Relaxed structures from a DFT study of a free-standing (-101) film of 16 cation layers cut from monoclinic (P21/c) Hf0.5Zr0.5O2; Hf and Zr in alternate planes, bare

They can include metastable forms, forms that only their symmetry keeps from distorting, and reference structures, such as a clean host or a free molecule. Many lattices were held, and may come from another functional. Learned potentials proposed many of the starting structures, and made any amorphous part.

A film (16 Hf, 64 O and 16 Zr atoms), relaxed in r2SCAN+rVV10:
96
Lattice="5.2088 0 0 0 6.7262 0 0 0 45.5" pbc="T T F"
O 0.111 2.845 7.017
O 1.229 5.875 7.876
Hf 0.178 1.091 8.012
O 3.996 6.239 8.119
Zr 5.143 4.374 8.307
O 1.943 1.378 8.92
O 4.594 2.207 9.397
Zr 2.472 6.08 9.578
O 1.395 4.103 9.779
O 3.867 4.507 10.046
Hf 2.813 2.586 10.319
O 0.705 6.298 10.837
O 3.256 0.607 11.032
Hf 0.21 4.366 11.644
O 1.256 2.404 11.782
Zr 4.988 0.857 12.132
O 3.963 2.865 12.1
O 1.807 4.596 12.891
O 4.425 5.621 12.878
Zr 2.388 2.606 13.636
O 1.333 0.632 13.738
O 3.85 1.087 14.02
Hf 2.809 5.872 14.137
O 3.366 3.927 14.85
O 0.767 2.826 14.883
Hf 0.197 0.873 15.57
O 1.252 5.637 15.697
O 3.947 6.107 15.978
Zr 4.981 4.127 16.116
O 4.37 2.157 16.787
O 1.765 1.105 16.87
Zr 2.377 5.861 17.549
O 1.337 3.877 17.69
O 3.85 4.348 17.962
Hf 2.807 2.384 18.087
O 3.387 0.439 18.769
O 0.783 6.061 18.839
Hf 0.202 4.115 19.523
O 1.248 2.15 19.652
O 3.943 2.622 19.92
Zr 4.98 0.638 20.059
O 4.363 5.398 20.73
O 1.757 4.341 20.831
Zr 2.375 2.372 21.501
O 1.337 0.388 21.641
O 3.852 0.861 21.908
Hf 2.806 5.622 22.038
O 3.391 3.677 22.715
O 0.786 2.571 22.795
Hf 0.201 0.627 23.473
O 1.246 5.388 23.604
O 3.94 5.861 23.871
Zr 4.978 3.876 24.011
O 4.361 1.909 24.681
O 1.757 0.853 24.782
Zr 2.373 5.612 25.453
O 1.336 3.629 25.592
O 3.85 4.1 25.859
Hf 2.804 2.136 25.988
O 3.385 0.19 26.673
O 0.778 5.812 26.742
Hf 0.199 3.869 27.425
O 1.243 1.904 27.549
O 3.938 2.375 27.821
Zr 4.978 0.391 27.962
O 4.368 5.147 28.643
O 1.762 4.096 28.725
Zr 2.373 2.125 29.395
O 1.34 0.145 29.532
O 3.852 0.615 29.814
Hf 2.798 5.38 29.942
O 3.367 3.425 30.629
O 0.755 2.324 30.658
Hf 0.201 0.379 31.374
O 1.241 5.166 31.491
O 3.933 5.621 31.773
Zr 4.989 3.645 31.873
O 1.818 0.633 32.631
O 4.41 1.656 32.622
O 1.354 3.388 33.407
Zr 2.379 5.396 33.38
O 3.856 3.849 33.727
Hf 2.81 1.889 33.864
O 0.639 5.651 34.468
O 3.3 6.682 34.678
Hf 0.204 3.671 35.188
O 1.259 1.752 35.465
O 3.997 2.152 35.728
Zr 5.074 0.177 35.929
O 1.994 4.06 36.092
O 4.553 4.877 36.594
Zr 2.537 1.878 37.199
O 1.389 0.016 37.387
Hf 2.779 5.165 37.488
O 3.83 0.379 37.632
O 2.703 3.411 38.483

A film (16 Hf, 64 O and 16 Zr atoms), relaxed in r2SCAN+rVV10:
96
Lattice="5.2088 0 0 0 6.7262 0 0 0 44.9" pbc="T T F"
O 2.699 4.56 6.995
O 1.339 0.885 7.634
O 3.815 1.193 7.916
Zr 2.439 2.787 7.925
Hf 2.645 6.196 8.104
O 0.532 3.037 8.648
Hf 0.12 1.013 9.37
O 1.197 5.783 9.506
O 3.079 3.602 9.564
O 3.938 6.119 9.74
Zr 5.008 4.229 10.101
O 1.935 1.236 10.488
O 4.656 2.177 10.901
Zr 2.388 6.031 11.411
O 1.326 4.08 11.554
Hf 2.826 2.556 11.795
O 3.85 4.538 11.885
O 3.305 0.609 12.626
O 0.723 6.27 12.566
O 1.286 2.348 13.429
Hf 0.202 4.296 13.382
O 3.965 2.793 13.721
Zr 4.999 0.857 13.834
O 1.816 4.566 14.595
O 4.425 5.615 14.573
Zr 2.409 2.578 15.276
O 1.353 0.604 15.411
O 3.867 1.074 15.701
Hf 2.825 5.843 15.831
O 0.787 2.797 16.543
O 3.395 3.891 16.515
Hf 0.221 0.849 17.248
O 1.27 5.612 17.38
O 3.968 6.08 17.657
Zr 5.003 4.095 17.785
O 1.793 1.082 18.54
O 4.399 2.13 18.469
Zr 2.4 5.836 19.227
O 1.36 3.854 19.364
O 3.872 4.322 19.635
Hf 2.828 2.361 19.761
O 3.402 0.416 20.449
O 0.798 6.041 20.506
Hf 0.223 4.095 21.195
O 1.27 2.131 21.323
O 3.965 2.602 21.594
Zr 5.003 0.62 21.73
O 4.391 5.378 22.408
O 1.787 4.325 22.494
Zr 2.398 2.356 23.172
O 1.361 0.374 23.308
O 3.874 0.845 23.579
Hf 2.827 5.607 23.707
O 3.403 3.661 24.395
O 0.796 2.559 24.452
Hf 0.223 0.614 25.141
O 1.267 5.379 25.267
O 3.964 5.848 25.539
Zr 5.003 3.864 25.675
O 1.794 0.846 26.434
O 4.397 1.894 26.363
Zr 2.398 5.605 27.117
O 1.362 3.621 27.245
O 3.873 4.089 27.523
Hf 2.824 2.126 27.654
O 3.39 0.179 28.358
O 0.788 5.811 28.385
Hf 0.219 3.86 29.07
O 1.262 1.903 29.202
O 3.956 2.372 29.491
Zr 5.012 0.399 29.625
O 1.819 4.088 30.328
O 4.421 5.138 30.309
Zr 2.393 2.121 31.068
O 1.359 0.184 31.181
O 3.888 0.629 31.473
Hf 2.805 5.408 31.52
O 0.699 2.368 32.274
O 3.326 3.433 32.335
O 1.244 5.166 33.016
Hf 0.22 0.422 33.106
O 3.928 5.624 33.348
Zr 4.991 3.673 33.49
O 2.05 0.801 34.001
O 4.538 1.743 34.413
Zr 2.401 5.476 34.802
O 1.332 3.585 35.161
O 0.471 6.102 35.335
O 3.799 3.922 35.395
Hf 2.724 1.966 35.531
O 3.135 6.668 36.253
Hf 0.038 3.508 36.797
Zr 5.042 0.191 36.975
O 1.209 1.784 36.984
O 3.941 2.093 37.268
O 0.096 5.145 37.905
